Relaxed structures: Fd-3m LaMg2(111) on Fm-3m Cu(100)

3 cells of LaMg2(111) on 15 of Cu(100), with [11-2] along [03-5]; the film is strained by −0.2% and −4.0% in the plane and +1.5% along its normal. The learned potential PET-MAD placed the film on the substrate, for up to three pairs of terminations. DFT then relaxed up to 6 Å on each side of the interface, with the rest of the substrate held and the rest of the film rigid, and the same atoms of each slab alone.

The interface (105 Cu, 18 La and 36 Mg atoms), relaxed in r2SCAN+rVV10:
159
Lattice="2.5239 10.0957 0 -10.0957 -2.5239 0 0 0 40.32" pbc="T T F"
Cu -7.572 -0.001 7.377
Cu -5.048 -0.001 7.377
Cu -2.524 -0.001 7.377
Cu -7.572 2.523 7.377
Cu -5.048 2.523 7.377
Cu -2.524 2.523 7.377
Cu 0 2.523 7.377
Cu -7.572 5.047 7.377
Cu -5.048 5.047 7.377
Cu -2.524 5.047 7.377
Cu 0 5.047 7.377
Cu -5.048 7.57 7.377
Cu -2.524 7.57 7.377
Cu 0 7.571 7.377
Cu 2.524 10.094 7.377
Cu -8.834 -1.263 9.095
Cu -6.311 -1.263 9.095
Cu -8.834 1.261 9.095
Cu -6.31 1.261 9.095
Cu -3.787 1.261 9.095
Cu -1.263 1.261 9.095
Cu -6.311 3.784 9.095
Cu -3.787 3.784 9.095
Cu -1.263 3.784 9.095
Cu -6.311 6.308 9.095
Cu -3.787 6.308 9.095
Cu -1.263 6.308 9.095
Cu 1.261 6.308 9.095
Cu -1.263 8.832 9.095
Cu 1.261 8.832 9.095
Cu -7.571 0.001 10.873
Cu -5.047 0.001 10.873
Cu -2.523 0.001 10.873
Cu 0.001 0.001 10.873
Cu -7.571 2.525 10.873
Cu -5.047 2.525 10.873
Cu -2.523 2.525 10.873
Cu 0.001 2.525 10.873
Cu -7.571 5.049 10.873
Cu -5.047 5.049 10.873
Cu -2.523 5.049 10.873
Cu 0.001 5.049 10.873
Cu -5.047 7.573 10.873
Cu -2.523 7.573 10.873
Cu 0.001 7.573 10.873
Cu -8.834 -1.262 12.627
Cu -6.31 -1.262 12.627
Cu -8.834 1.262 12.627
Cu -6.31 1.262 12.627
Cu -3.786 1.262 12.627
Cu -1.262 1.262 12.627
Cu -6.31 3.786 12.627
Cu -3.786 3.786 12.627
Cu -1.262 3.786 12.627
Cu -6.31 6.31 12.627
Cu -3.786 6.31 12.627
Cu -1.262 6.31 12.627
Cu 1.262 6.31 12.627
Cu -1.262 8.834 12.627
Cu 1.262 8.834 12.627
Cu -7.544 0.012 14.407
Cu -5.052 -0.001 14.439
Cu -2.557 -0.033 14.414
Cu -5.042 2.518 14.44
Cu -2.546 2.513 14.402
Cu 0.003 2.524 14.405
Cu -7.537 2.558 14.415
Cu -5.058 5.035 14.426
Cu -7.573 5.053 14.439
Cu -2.53 5.052 14.399
Cu 0.011 5.071 14.403
Cu -5.041 7.563 14.397
Cu -2.515 7.579 14.426
Cu 0.004 7.566 14.44
Cu 2.512 10.069 14.406
Cu -8.815 -1.281 16.121
Cu -1.315 1.209 16.114
Cu -8.775 1.321 16.117
Cu -1.27 3.795 16.129
Cu -6.33 -1.271 16.219
Cu -3.764 3.775 16.215
Cu -6.309 6.328 16.219
Cu -3.788 6.303 16.186
Cu -1.258 6.286 16.214
Cu -3.793 1.212 16.256
Cu -6.293 1.309 16.257
Cu -6.277 3.815 16.274
Cu 1.307 6.322 16.255
Cu -1.293 8.799 16.27
Cu 1.211 8.823 16.258
Cu 0.017 2.521 17.675
Cu -5.143 -0.086 18.004
Cu -7.671 0.14 17.962
Cu -0.147 0.112 17.963
Cu -2.407 2.369 17.975
Cu -4.939 2.601 18.024
Cu -2.437 4.949 17.965
Cu 0.149 4.943 17.976
Cu -7.499 5.147 18.007
Cu -0.091 7.467 18.022
Cu -5.143 7.655 17.99
Cu -4.906 5.178 18.085
Cu -2.667 7.418 18.08
Cu -2.614 -0.099 18.208
Cu -7.477 2.609 18.198
Mg -6.993 -1.004 20.11
Mg -0.081 2.542 20.073
Mg -3.145 3.536 20.105
Mg -6.078 4.044 20.1
Mg -1.044 5.633 20.108
Mg -6.601 6.957 20.106
Mg -1.546 8.577 20.1
Mg -5.103 1.245 20.197
Mg 1.253 7.573 20.198
La -2.09 0.506 21.921
La -8.122 2.047 21.912
La -3.847 6.339 21.982
Mg -8.844 -1.292 22.574
Mg -4.684 2.938 22.636
Mg -0.45 7.171 22.636
La -1.28 3.764 23.178
La -5.442 -0.454 23.254
La -7.153 5.403 23.256
Mg -8.446 0.415 25.174
Mg -0.451 0.834 25.171
Mg -3.399 1.678 25.167
Mg -6.341 2.517 25.171
Mg -4.24 4.621 25.174
Mg 0.807 5.885 25.167
Mg -2.134 6.723 25.171
Mg -5.082 7.568 25.167
Mg -0.033 8.828 25.174
La -5.514 -0.411 27.126
La -1.307 3.796 27.126
La -7.197 5.479 27.126
Mg -2.137 0.414 27.734
Mg -8.026 2.097 27.734
Mg -3.819 6.303 27.734
La -8.85 -1.283 28.348
La -4.643 2.923 28.348
La -0.436 7.13 28.348
Mg -3.811 -0.013 30.278
Mg -6.753 0.826 30.268
Mg -1.704 2.085 30.275
Mg -7.593 3.768 30.275
Mg 0.396 4.194 30.278
Mg -2.547 5.032 30.268
Mg -5.494 5.877 30.278
Mg -3.386 7.974 30.275
Mg 1.66 9.239 30.268
La -8.883 -1.249 32.178
La -4.676 2.958 32.178
La -0.47 7.164 32.178
Mg -5.487 -0.453 32.895
Mg -1.281 3.754 32.895
Mg -7.17 5.437 32.895
La -2.075 0.339 33.239
La -7.964 2.021 33.239
La -3.757 6.228 33.239

The strained slab of Fd-3m LaMg2(111) alone (18 La and 36 Mg atoms), relaxed in r2SCAN+rVV10:
54
Lattice="2.5239 10.0957 0 -10.0957 -2.5239 0 0 0 26.88" pbc="T T F"
Mg -7.197 -0.868 6.821
Mg -5.074 1.258 6.822
Mg 0.007 2.466 6.786
Mg -2.991 3.339 6.821
Mg -5.882 4.149 6.786
Mg -0.867 5.464 6.822
Mg -6.756 7.147 6.822
Mg 1.216 7.545 6.821
Mg -1.676 8.355 6.786
La -2.16 0.426 8.811
La -8.049 2.109 8.811
La -3.842 6.315 8.811
Mg -8.843 -1.302 9.362
Mg -4.636 2.904 9.362
Mg -0.429 7.111 9.362
La -5.408 -0.53 9.797
La -1.201 3.676 9.797
La -7.09 5.359 9.797
Mg -8.415 0.376 11.921
Mg -0.42 0.795 11.918
Mg -3.368 1.64 11.914
Mg -6.31 2.478 11.918
Mg -4.209 4.582 11.921
Mg 0.838 5.846 11.914
Mg -2.103 6.684 11.918
Mg -5.051 7.529 11.914
Mg -0.002 8.789 11.921
La -5.483 -0.449 13.873
La -1.276 3.757 13.873
La -7.166 5.44 13.873
Mg -2.106 0.376 14.481
Mg -7.995 2.058 14.481
Mg -3.788 6.265 14.481
La -8.819 -1.322 15.095
La -4.612 2.884 15.095
La -0.406 7.091 15.095
Mg -3.78 -0.051 17.025
Mg -6.723 0.787 17.015
Mg -1.673 2.046 17.022
Mg -7.562 3.729 17.022
Mg 0.427 4.155 17.025
Mg -2.516 4.993 17.015
Mg -5.463 5.838 17.025
Mg -3.355 7.935 17.022
Mg 1.691 9.2 17.015
La -8.852 -1.288 18.925
La -4.646 2.919 18.925
La -0.439 7.125 18.925
Mg -5.456 -0.491 19.642
Mg -1.25 3.715 19.642
Mg -7.139 5.398 19.642
La -2.044 0.3 19.986
La -7.933 1.983 19.986
La -3.726 6.189 19.986

The interface (105 Cu, 18 La and 36 Mg atoms), relaxed in r2SCAN+rVV10:
159
Lattice="2.5239 10.0957 0 -10.0957 -2.5239 0 0 0 40.32" pbc="T T F"
Cu -7.572 -0.001 7.34
Cu -5.048 -0.001 7.34
Cu -2.524 -0.001 7.34
Cu -7.572 2.523 7.34
Cu -5.048 2.523 7.34
Cu -2.524 2.523 7.34
Cu 0 2.523 7.34
Cu -7.572 5.047 7.34
Cu -5.048 5.047 7.34
Cu -2.524 5.047 7.34
Cu 0 5.047 7.34
Cu -5.048 7.57 7.34
Cu -2.524 7.57 7.34
Cu 0 7.571 7.34
Cu 2.524 10.094 7.34
Cu -8.834 -1.263 9.058
Cu -6.311 -1.263 9.058
Cu -8.834 1.261 9.058
Cu -6.31 1.261 9.058
Cu -3.787 1.261 9.058
Cu -1.263 1.261 9.058
Cu -6.311 3.784 9.058
Cu -3.787 3.784 9.058
Cu -1.263 3.784 9.058
Cu -6.311 6.308 9.058
Cu -3.787 6.308 9.058
Cu -1.263 6.308 9.058
Cu 1.261 6.308 9.058
Cu -1.263 8.832 9.058
Cu 1.261 8.832 9.058
Cu -7.571 0.001 10.835
Cu -5.047 0.001 10.835
Cu -2.523 0.001 10.835
Cu 0.001 0.001 10.835
Cu -7.571 2.525 10.835
Cu -5.047 2.525 10.835
Cu -2.523 2.525 10.835
Cu 0.001 2.525 10.835
Cu -7.571 5.049 10.835
Cu -5.047 5.049 10.835
Cu -2.523 5.049 10.835
Cu 0.001 5.049 10.835
Cu -5.047 7.573 10.835
Cu -2.523 7.573 10.835
Cu 0.001 7.573 10.835
Cu -8.834 -1.262 12.589
Cu -6.31 -1.262 12.589
Cu -8.834 1.262 12.589
Cu -6.31 1.262 12.589
Cu -3.786 1.262 12.589
Cu -1.262 1.262 12.589
Cu -6.31 3.786 12.589
Cu -3.786 3.786 12.589
Cu -1.262 3.786 12.589
Cu -6.31 6.31 12.589
Cu -3.786 6.31 12.589
Cu -1.262 6.31 12.589
Cu 1.262 6.31 12.589
Cu -1.262 8.834 12.589
Cu 1.262 8.834 12.589
Cu -7.557 0.011 14.379
Cu -5.057 -0.018 14.393
Cu -2.542 -0.021 14.37
Cu -0.001 0.014 14.385
Cu -7.586 2.506 14.386
Cu -5.074 2.495 14.377
Cu -2.529 2.532 14.354
Cu 0.022 2.547 14.374
Cu -7.589 5.04 14.364
Cu -5.037 5.045 14.359
Cu -2.49 5.076 14.372
Cu 0.01 5.051 14.4
Cu -0.023 7.547 14.376
Cu -5.031 7.589 14.372
Cu -2.512 7.576 14.397
Cu -3.805 1.211 16.148
Cu -1.305 1.324 16.083
Cu -6.362 3.775 16.128
Cu -3.763 3.793 16.054
Cu -6.272 6.296 16.08
Cu 1.204 8.779 16.122
Cu -6.307 -1.264 16.2
Cu -8.777 -1.196 16.166
Cu -6.341 1.222 16.24
Cu -8.81 1.255 16.23
Cu -1.232 3.806 16.175
Cu -3.754 6.335 16.171
Cu 1.256 6.306 16.193
Cu -1.26 8.798 16.23
Cu -1.238 6.316 16.264
Cu -0.03 0.01 17.57
Cu -4.996 2.601 17.748
Cu -5.071 5.036 17.837
Cu -2.57 2.517 17.901
Cu -2.61 4.954 17.897
Cu -5.011 -0.067 18.018
Cu -2.481 0.073 17.972
Cu -0.087 2.503 18.04
Cu -7.572 2.569 18.049
Cu 0.07 5.01 17.991
Cu -7.503 5.129 17.963
Cu -5.085 7.503 17.998
Cu -2.539 7.561 18.04
Cu -7.594 -0.045 18.11
Cu 0.09 7.616 18.085
La -9.887 -2.444 20.149
Mg -6.462 -1.57 20.212
La -5.65 1.762 20.194
La -1.45 5.941 20.223
Mg -8.232 4.195 20.281
Mg -2.192 2.546 20.415
La -4.743 5.099 20.709
La -8.914 0.875 20.773
La -0.616 9.207 20.752
Mg -6.048 0.006 23.024
Mg -0.994 1.292 23.037
Mg -3.908 2.127 23.039
Mg -6.892 3.003 23.025
Mg -7.707 5.89 23.007
Mg 0.295 6.351 23.04
Mg -2.708 7.203 23.026
Mg -5.59 8.015 23.003
Mg -1.836 4.21 23.055
La -9.008 0.894 24.942
La -4.792 5.096 24.926
La -0.586 9.301 24.933
Mg -5.599 1.693 25.595
Mg -1.392 5.899 25.595
Mg -7.282 7.582 25.595
La -2.216 2.519 26.208
La -8.105 4.202 26.208
La -3.899 8.408 26.208
Mg -9.384 -0.831 28.168
Mg -4.338 0.433 28.161
Mg -7.279 1.271 28.165
Mg -5.178 3.376 28.168
Mg -0.131 4.64 28.161
Mg -3.072 5.478 28.165
Mg -6.02 6.322 28.161
Mg -0.971 7.582 28.168
Mg 1.134 9.685 28.165
La -2.253 2.555 30.131
La -8.142 4.238 30.131
La -3.936 8.444 30.131
Mg -8.961 0.842 30.676
Mg -4.754 5.048 30.676
Mg -0.548 9.255 30.676
La -5.587 1.665 31.314
La -1.38 5.872 31.314
La -7.269 7.554 31.314
Mg -7.708 -0.422 33.184
Mg -2.647 0.824 33.161
Mg -8.537 2.506 33.161
Mg -0.538 2.937 33.163
Mg -3.502 3.785 33.184
Mg -6.428 4.619 33.163
Mg -4.33 6.713 33.161
Mg 0.705 7.991 33.184
Mg -2.221 8.826 33.163

The strained slab of Fd-3m LaMg2(111) alone (18 La and 36 Mg atoms), relaxed in r2SCAN+rVV10:
54
Lattice="2.5239 10.0957 0 -10.0957 -2.5239 0 0 0 26.88" pbc="T T F"
La -5.626 1.719 6.822
La -1.42 5.93 6.824
La -7.305 7.608 6.821
Mg -2.239 2.538 7.211
Mg -8.129 4.221 7.213
Mg -3.923 8.428 7.212
La -8.998 0.882 7.936
La -4.791 5.088 7.936
La -0.588 9.294 7.936
Mg -6.053 0.037 9.831
Mg -0.999 1.294 9.843
Mg -3.947 2.144 9.828
Mg -6.888 2.978 9.844
Mg -1.846 4.243 9.831
Mg -7.734 5.925 9.831
Mg 0.26 6.351 9.829
Mg -2.682 7.184 9.845
Mg -5.63 8.033 9.829
La -3.145 -0.767 11.821
La -9.034 0.915 11.82
La -4.827 5.122 11.821
Mg -5.603 1.692 12.398
Mg -1.396 5.899 12.398
Mg -7.285 7.581 12.398
La -2.22 2.518 13.011
La -8.109 4.201 13.011
La -3.903 8.408 13.011
Mg -9.388 -0.831 14.97
Mg -4.341 0.432 14.964
Mg -7.283 1.271 14.968
Mg -5.182 3.375 14.97
Mg -0.135 4.639 14.964
Mg -3.076 5.477 14.968
Mg -6.024 6.322 14.964
Mg -0.975 7.582 14.97
Mg 1.13 9.684 14.968
La -2.257 2.554 16.934
La -8.146 4.237 16.934
La -3.94 8.444 16.934
Mg -8.965 0.841 17.479
Mg -4.758 5.048 17.479
Mg -0.552 9.254 17.479
La -5.591 1.664 18.117
La -1.384 5.871 18.117
La -7.273 7.554 18.117
Mg -7.712 -0.422 19.987
Mg -2.651 0.823 19.964
Mg -8.541 2.506 19.964
Mg -0.542 2.936 19.966
Mg -3.506 3.784 19.987
Mg -6.432 4.618 19.966
Mg -4.334 6.712 19.964
Mg 0.701 7.991 19.987
Mg -2.225 8.825 19.966
